Relaxed crystal structures

Sr2Cu(AsO4)2 (C2/m), relaxed in r2SCAN+U:
{"group": "C2/m", "cell": {"a": 11.82, "b": 5.257, "c": 6.8, "beta": 108.74}, "sites": [["Sr", "4i", 0.3314, 0, 0.276], ["Cu", "2a", 0, 0, 0], ["As", "4i", 0.3553, 0, 0.787], ["O", "4i", 0.2139, 0, 0.6262], ["O", "4i", 0.4519, 0, 0.6556], ["O", "8j", 0.1297, 0.244, 0.0508]]}

Sr2CuSb2O8 (C2/m), relaxed in r2SCAN+U:
{"group": "C2/m", "cell": {"a": 11.378, "b": 6.159, "c": 5.589, "beta": 108.59}, "sites": [["Sr", "4i", 0.2869, 0, -0.1441], ["Cu", "2a", 0, 0, 0], ["Sb", "4h", 0.5, -0.2513, 0.5], ["O", "4i", 0.1076, 0, 0.443], ["O", "4i", 0.3928, 0, 0.5358], ["O", "8j", 0.0908, 0.2256, -0.1381]]}

Sr2Cu(AsO4)2 (C2/m), relaxed in r2SCAN+U:
{"group": "C2/m", "cell": {"a": 11.163, "b": 5.696, "c": 5.542, "beta": 109.29}, "sites": [["Sr", "4i", 0.2904, 0, 0.843], ["Cu", "2a", 0, 0, 0], ["As", "4h", 0, 0.2499, 0.5], ["O", "4i", 0.1033, 0, 0.4478], ["O", "4i", 0.3958, 0, 0.5263], ["O", "8j", 0.0835, 0.2353, 0.8388]]}

Ba2Cu(AsO4)2 (C2/m), relaxed in r2SCAN+U:
{"group": "C2/m", "cell": {"a": 12.419, "b": 5.327, "c": 7.09, "beta": 106.95}, "sites": [["Ba", "4i", 0.3266, 0, 0.283], ["Cu", "2a", 0, 0, 0], ["As", "4i", 0.3665, 0, 0.7977], ["O", "4i", 0.2336, 0, 0.6466], ["O", "4i", 0.4567, 0, 0.6644], ["O", "8j", 0.1216, 0.2447, 0.0509]]}

Ca2Cu(AsO4)2 (C2/m), relaxed in r2SCAN+U:
{"group": "C2/m", "cell": {"a": 11.394, "b": 5.216, "c": 6.569, "beta": 112.24}, "sites": [["Ca", "4i", 0.34, 0, 0.2601], ["Cu", "2a", 0, 0, 0], ["As", "4i", 0.3421, 0, 0.7689], ["O", "4i", 0.1905, 0, 0.6004], ["O", "4i", 0.4439, 0, 0.6424], ["O", "8j", 0.1367, 0.2448, 0.0553]]}

Ca2Cu(PO4)2 (C2/m), relaxed in r2SCAN+U:
{"group": "C2/m", "cell": {"a": 11.065, "b": 5.04, "c": 6.31, "beta": 108.67}, "sites": [["Ca", "4i", 0.3336, 0, 0.2768], ["Cu", "2a", 0, 0, 0], ["P", "4i", 0.3476, 0, 0.7801], ["O", "4i", 0.2118, 0, 0.6175], ["O", "4i", 0.4468, 0, 0.6608], ["O", "8j", 0.1374, 0.2543, 0.0628]]}

Ca2Cu(PO4)2 (P-1), relaxed in r2SCAN+U:
{"group": "P-1", "cell": {"a": 6.099, "b": 5.04, "c": 6.332, "alpha": 87.33, "beta": 108.13, "gamma": 114.85}, "sites": [["Ca", "2i", 0.6683, 0.314, 0.2779], ["Cu", "1a", 0, 0, 0], ["P", "2i", 0.6957, 0.35, 0.7794], ["O", "2i", 0.4246, 0.2004, 0.6173], ["O", "2i", 0.894, 0.444, 0.6609], ["O", "2i", 0.2831, 0.3876, 0.0817], ["O", "2i", 0.2658, 0.8713, 0.0474]]}

Ca2CuSb2O8 (C2/m), relaxed in r2SCAN+U:
{"group": "C2/m", "cell": {"a": 10.926, "b": 6.117, "c": 5.418, "beta": 108.74}, "sites": [["Ca", "4i", 0.2827, 0, 0.8626], ["Cu", "2a", 0, 0, 0], ["Sb", "4h", 0, 0.2505, 0.5], ["O", "4i", 0.1111, 0, 0.4422], ["O", "4i", 0.3925, 0, 0.5568], ["O", "8j", 0.1007, 0.2277, 0.8714]]}
